Relaxed crystal structures

KNaSn2I6 (R3), relaxed in r2SCAN:
{"group": "R3", "cell": {"a": 8.193, "c": 22.356}, "sites": [["K", "3a", 0, 0, 0], ["Sn", "3a", 0, 0, 0.1979], ["Sn", "3a", 0, 0, 0.7035], ["Na", "3a", 0, 0, 0.5079], ["I", "9b", 0.0186, 0.6881, 0.7739], ["I", "9b", 0.0575, 0.3412, 0.27]]}

KNaSn2Br6 (R3), relaxed in r2SCAN:
{"group": "R3", "cell": {"a": 7.595, "c": 21.402}, "sites": [["K", "3a", 0, 0, 0], ["Sn", "3a", 0, 0, 0.198], ["Sn", "3a", 0, 0, 0.7053], ["Na", "3a", 0, 0, 0.5079], ["Br", "9b", 0.0067, 0.6841, 0.7714], ["Br", "9b", 0.0552, 0.338, 0.2662]]}

KNaSn2Br6 (R3), relaxed in r2SCAN:
{"group": "R3", "cell": {"a": 7.925, "c": 20.362}, "sites": [["K", "3a", 0, 0, 0], ["Sn", "3a", 0, 0, 0.1987], ["Sn", "3a", 0, 0, 0.7066], ["Na", "3a", 0, 0, 0.5173], ["Br", "9b", 0.0345, 0.6453, 0.7872], ["Br", "9b", 0.0759, 0.3752, 0.2903]]}

NaSbP2Se6 (R3), relaxed in r2SCAN:
{"group": "R3", "cell": {"a": 6.765, "c": 21.002}, "sites": [["Sb", "3a", 0, 0, 0.155], ["Na", "3a", 0, 0, 0.8086], ["P", "3a", 0, 0, 0.4304], ["P", "3a", 0, 0, 0.5375], ["Se", "9b", 0.3003, 0.9585, 0.065], ["Se", "9b", 0.3445, 0.363, 0.2351]]}

NaAsP2Se6 (R3), relaxed in r2SCAN:
{"group": "R3", "cell": {"a": 6.586, "c": 21.217}, "sites": [["As", "3a", 0, 0, 0.139], ["Na", "3a", 0, 0, 0.8038], ["P", "3a", 0, 0, 0.4189], ["P", "3a", 0, 0, 0.5241], ["Se", "9b", 0.2983, 0.9674, 0.0553], ["Se", "9b", 0.3052, 0.3346, 0.2213]]}

NaAsP2S6 (R3), relaxed in r2SCAN:
{"group": "R3", "cell": {"a": 6.257, "c": 20.523}, "sites": [["As", "3a", 0, 0, 0.14], ["Na", "3a", 0, 0, 0.8058], ["P", "3a", 0, 0, 0.4192], ["P", "3a", 0, 0, 0.5269], ["S", "9b", 0.3014, 0.9619, 0.058], ["S", "9b", 0.305, 0.3413, 0.2214]]}

NaLiSn2Cl6 (R3), relaxed in r2SCAN:
{"group": "R3", "cell": {"a": 7.173, "c": 18.881}, "sites": [["Na", "3a", 0, 0, 0.005], ["Sn", "3a", 0, 0, 0.1925], ["Sn", "3a", 0, 0, 0.6887], ["Li", "3a", 0, 0, 0.5034], ["Cl", "9b", 1.0145, 0.5851, 0.7739], ["Cl", "9b", 0.0298, 0.4297, 0.2676]]}

KNa(IO3)2 (R3), relaxed in r2SCANh:
{"group": "R3", "cell": {"a": 5.975, "c": 16.419}, "sites": [["K", "3a", 0, 0, 0], ["I", "3a", 0, 0, 0.2387], ["I", "3a", 0, 0, 0.7516], ["Na", "3a", 0, 0, 0.5287], ["O", "9b", 0.0113, 0.7375, 0.8021], ["O", "9b", 0.0906, 0.3025, 0.2892]]}

NaTl(IO3)2 (R3), relaxed in r2SCANh:
{"group": "R3", "cell": {"a": 6.056, "c": 16.468}, "sites": [["Tl", "3a", 0, 0, 0], ["I", "3a", 0, 0, 0.2464], ["I", "3a", 0, 0, 0.7659], ["Na", "3a", 0, 0, 0.5402], ["O", "9b", -0.005, 0.7346, 0.8171], ["O", "9b", 0.0982, 0.3, 0.2972]]}

NaAg(IO3)2 (R3), relaxed in r2SCANh:
{"group": "R3", "cell": {"a": 5.836, "c": 16.207}, "sites": [["Ag", "3a", 0, 0, 0], ["I", "3a", 0, 0, 0.2167], ["I", "3a", 0, 0, 0.7314], ["Na", "3a", 0, 0, 0.4403], ["O", "9b", 0.0586, 0.6632, 0.8313], ["O", "9b", 0.0836, 0.3713, 0.3456]]}

NaSbP2S6 (R3), relaxed in r2SCANh:
{"group": "R3", "cell": {"a": 6.44, "c": 20.465}, "sites": [["Sb", "3a", 0, 0, 0.148], ["Na", "3a", 0, 0, 0.8081], ["P", "3a", 0, 0, 0.4251], ["P", "3a", 0, 0, 0.5336], ["S", "9b", 0.3106, 0.9562, 0.0628], ["S", "9b", 0.3331, 0.3649, 0.2285]]}

NaAsP2Se3S3 (R3), relaxed in r2SCAN:
{"group": "R3", "cell": {"a": 6.439, "c": 20.893}, "sites": [["As", "3a", 0, 0, 0.139], ["Na", "3a", 0, 0, 0.7861], ["P", "3a", 0, 0, 0.4111], ["P", "3a", 0, 0, 0.5176], ["S", "9b", 0.2934, 0.9486, 0.0529], ["Se", "9b", 0.3118, 0.3307, 0.2178]]}
